Relaxed crystal structures

TlReOCl4 (C2/m), relaxed in r2SCAN+rVV10:
{"group": "C2/m", "cell": {"a": 12.061, "b": 3.729, "c": 7.469, "beta": 109.32}, "sites": [["Tl", "2a", 0, 0, 0], ["Re", "2d", 0, 0.5, 0.5], ["O", "2c", 0, 0, 0.5], ["Cl", "4i", 0.3505, 0, 0.201], ["Cl", "4i", 0.3598, 0, 0.655]]}

ReCl4 (Fdd2), relaxed in r2SCAN+rVV10:
{"group": "Fdd2", "cell": {"a": 10.956, "b": 11.467, "c": 7.225}, "sites": [["Re", "8a", 0, 0, 0], ["Cl", "16b", 0.1386, 0.1614, -0.0179], ["Cl", "16b", 0.8829, 0.0912, 0.2077]]}

ReCl5 (C2/c), relaxed in r2SCAN+rVV10:
{"group": "C2/c", "cell": {"a": 11.702, "b": 6.073, "c": 8.639, "beta": 110.99}, "sites": [["Re", "4a", 0, 0, 0], ["Cl", "4e", 0, 0.1801, 0.25], ["Cl", "8f", 0.8136, 0.1512, 0.8601], ["Cl", "8f", 0.9068, 0.6921, 0.0468]]}

TlReCl6 (P42/mmc), relaxed in r2SCAN+rVV10:
{"group": "P4_2/mmc", "cell": {"a": 6.755, "c": 9.712}, "sites": [["Re", "2c", 0, 0.5, 0], ["Tl", "2e", 0, 0, 0.25], ["Cl", "4i", 0, 0.5, 0.2383], ["Cl", "8q", 0.2402, 0.2559, 0]]}

TlReOCl5 (Ama2), relaxed in r2SCAN+rVV10:
{"group": "Ama2", "cell": {"a": 9.747, "b": 8.441, "c": 10.182}, "sites": [["Tl", "4a", 0, 0, 0], ["Re", "4b", 0.25, 0.1932, 0.2863], ["O", "4b", 0.25, 0.497, 0.7614], ["Cl", "4b", 0.25, 0.1951, 0.5123], ["Cl", "4b", 0.25, 0.2565, 0.0631], ["Cl", "4b", 0.25, 0.4874, 0.3091], ["Cl", "8c", 0.0122, 0.2167, 0.2874]]}

TlReCl6 (C2/c), relaxed in r2SCAN+rVV10:
{"group": "C2/c", "cell": {"a": 11.395, "b": 6.036, "c": 11.635, "beta": 100.93}, "sites": [["Re", "4c", 0.25, 0.25, 0], ["Tl", "4e", 0, 0.0806, 0.25], ["Cl", "8f", 0.2091, 0.4068, 0.17], ["Cl", "8f", 0.0753, 0.3984, 0.8944], ["Cl", "8f", 0.1462, 0.933, 0.0319]]}

TlReOCl5 (Cc), relaxed in r2SCAN+rVV10:
{"group": "Cc", "cell": {"a": 11.464, "b": 5.941, "c": 11.532, "beta": 102.26}, "sites": [["Tl", "4a", 0, 0.1121, 0.25], ["Re", "4a", 0.2432, 0.2732, 1.0014], ["O", "4a", 0.1186, 0.3886, 0.9205], ["Cl", "4a", 0.4324, 0.1189, 0.1258], ["Cl", "4a", 0.2197, 0.4228, 0.1811], ["Cl", "4a", 0.3013, 0.0876, 0.8471], ["Cl", "4a", 0.1564, 0.9431, 0.0461], ["Cl", "4a", 0.365, 0.5754, 0.9767]]}

TlReOCl5 (C2), relaxed in r2SCAN+rVV10:
{"group": "C2", "cell": {"a": 11.381, "b": 6.01, "c": 11.339, "beta": 98.07}, "sites": [["Tl", "2a", 0, 0.081, 0], ["Tl", "2b", 0, 0.9891, 0.5], ["Re", "4c", 0.2453, 0.3043, 0.7377], ["O", "4c", 0.1229, 0.4078, 0.6554], ["Cl", "4c", 0.4247, 0.1398, 0.8477], ["Cl", "4c", 0.2086, 0.436, 0.9196], ["Cl", "4c", 0.314, 0.1404, 0.5719], ["Cl", "4c", 0.1532, 0.97, 0.774], ["Cl", "4c", 0.3627, 0.6143, 0.7183]]}
